Relaxed crystal structures

Pb2MgWO6 (Fm-3m), relaxed in r2SCAN:
{"group": "Fm-3m", "cell": {"a": 7.971}, "sites": [["Pb", "8c", 0.25, 0.25, 0.25], ["Mg", "4a", 0, 0, 0], ["W", "4b", 0.5, 0.5, 0.5], ["O", "24e", 0.2591, 0, 0]]}

CaPb2WO6 (R3), relaxed in r2SCAN:
{"group": "R3", "cell": {"a": 5.923, "c": 14.25}, "sites": [["Pb", "3a", 0, 0, 0.292], ["Pb", "3a", 0, 0, 0.8046], ["Ca", "3a", 0, 0, 0.5325], ["W", "3a", 0, 0, 0.0286], ["O", "9b", 0.2095, 0.3076, 0.0949], ["O", "9b", 0.7794, 0.7183, 0.9367]]}

Pb2LuTaO6 (R3), relaxed in r2SCAN:
{"group": "R3", "cell": {"a": 5.864, "c": 14.446}, "sites": [["Pb", "3a", 0, 0, 0.285], ["Pb", "3a", 0, 0, 0.791], ["Lu", "3a", 0, 0, 0.5179], ["Ta", "3a", 0, 0, 0.0158], ["O", "9b", 0.2068, 0.3284, 0.0826], ["O", "9b", 0.7942, 0.6995, 0.9225]]}

PbSiO3 (Pnma), relaxed in r2SCAN:
{"group": "Pnma", "cell": {"a": 4.694, "b": 5.618, "c": 11.555}, "sites": [["Pb", "4c", 0.1727, 0.25, 0.091], ["Si", "4c", 0.284, 0.25, 0.8323], ["O", "4c", 0.1207, 0.25, 0.7067], ["O", "8d", 0.2174, 0.0201, 0.9116]]}

Pb2GeSiO6 (Pmn21), relaxed in r2SCAN:
{"group": "Pmn2_1", "cell": {"a": 5.664, "b": 4.717, "c": 11.805}, "sites": [["Pb", "2a", 0, 0.9245, 0.091], ["Pb", "2a", 0, 0.4171, 0.4132], ["Si", "2a", 0, 0.0435, 0.8395], ["Ge", "2a", 0, 0.54, 0.6725], ["O", "2a", 0, 0.9025, 0.7117], ["O", "2a", 0, 0.3852, 0.8087], ["O", "4b", 0.2285, 0.9696, 0.9158], ["O", "4b", 0.2393, 0.4702, 0.5853]]}

Pb2AlO2(AsO4) (Pmn21), relaxed in r2SCAN:
{"group": "Pmn2_1", "cell": {"a": 5.726, "b": 4.767, "c": 12.022}, "sites": [["Pb", "2a", 0, 0.8714, 0.095], ["Pb", "2a", 0, 0.4606, 0.422], ["As", "2a", 0, 0.0537, 0.8353], ["Al", "2a", 0, 0.5479, 0.6673], ["O", "2a", 0, 0.9081, 0.7063], ["O", "2a", 0, 0.4022, 0.8037], ["O", "4b", 0.236, 0.979, 0.9123], ["O", "4b", 0.2334, 0.4742, 0.5794]]}

Pb2GeSiO6 (P21/m), relaxed in r2SCAN:
{"group": "P2_1/m", "cell": {"a": 4.716, "b": 5.665, "c": 11.804, "beta": 90.16}, "sites": [["Pb", "2e", 0.1658, 0.25, 0.4112], ["Pb", "2e", 0.6759, 0.25, 0.089], ["Ge", "2e", 0.7906, 0.25, 0.8296], ["Si", "2e", 0.293, 0.25, 0.6627], ["O", "2e", 0.153, 0.25, 0.7904], ["O", "2e", 0.6349, 0.25, 0.6934], ["O", "4f", 0.2182, 0.0219, 0.5862], ["O", "4f", 0.2782, 0.5103, 0.0833]]}

Pb2GeSiO6 (P-1), relaxed in r2SCAN:
{"group": "P-1", "cell": {"a": 5.409, "b": 10.095, "c": 5.338, "alpha": 89.83, "beta": 96.46, "gamma": 88.99}, "sites": [["Pb", "2i", 0.0101, 0.3817, 0.2511], ["Pb", "2i", 0.0243, 0.1143, 0.7612], ["Si", "2i", 0.5173, 0.163, 0.2209], ["Ge", "2i", 0.5073, 0.3437, 0.7187], ["O", "2i", 0.2131, 0.1721, 0.1801], ["O", "2i", 0.1816, 0.3317, 0.6778], ["O", "2i", 0.6457, 0.0207, 0.2602], ["O", "2i", 0.645, 0.4938, 0.7607], ["O", "2i", 0.6244, 0.2382, 0.9775], ["O", "2i", 0.6245, 0.2568, 0.4643]]}

Pb2GeSiO6 (Pmn21), relaxed in r2SCAN:
{"group": "Pmn2_1", "cell": {"a": 5.694, "b": 4.686, "c": 12.291}, "sites": [["Pb", "2a", 0, 0.0293, 0.091], ["Pb", "2a", 0, 0.5484, 0.4358], ["Si", "2a", 0, 0.1182, 0.8481], ["Ge", "2a", 0, 0.614, 0.6874], ["O", "2a", 0, 0.9792, 0.7258], ["O", "2a", 0, 0.4624, 0.8183], ["O", "4b", 0.2282, 0.0523, 0.9225], ["O", "4b", 0.2398, 0.5575, 0.6028]]}

Pb2TiSiO6 (Pmn21), relaxed in r2SCAN:
{"group": "Pmn2_1", "cell": {"a": 5.662, "b": 4.918, "c": 11.861}, "sites": [["Pb", "2a", 0, 0.9144, 0.091], ["Pb", "2a", 0, 0.3934, 0.415], ["Si", "2a", 0, 0.0478, 0.843], ["Ti", "2a", 0, 0.5429, 0.6756], ["O", "2a", 0, 0.9079, 0.7171], ["O", "2a", 0, 0.3743, 0.8148], ["O", "4b", 0.228, 0.9687, 0.9194], ["O", "4b", 0.2413, 0.4604, 0.5864]]}

Pb2SiO3(TeO3) (Pmc21), relaxed in r2SCAN:
{"group": "Pmc2_1", "cell": {"a": 5.626, "b": 14.124, "c": 4.594}, "sites": [["Pb", "2b", 0.5, 0.1331, 0.827], ["Pb", "2a", 0, 0.2804, 0.2171], ["Si", "2a", 0, 0.0677, 0.2966], ["Te", "2b", 0.5, 0.37, 0.7208], ["O", "2a", 0, 0.0369, 0.6415], ["O", "4c", 0.2298, 0.1325, 0.23], ["O", "4c", 0.2598, 0.2784, 0.7813], ["O", "2b", 0.5, 0.3683, 0.3183]]}

Pb2ScTaO6 (R3), relaxed in r2SCAN:
{"group": "R3", "cell": {"a": 5.759, "c": 14.217}, "sites": [["Pb", "3a", 0, 0, 0.279], ["Pb", "3a", 0, 0, 0.7828], ["Sc", "3a", 0, 0, 0.5133], ["Ta", "3a", 0, 0, 0.0114], ["O", "9b", 0.1969, 0.3337, 0.0806], ["O", "9b", 0.8078, 0.688, 0.9179]]}
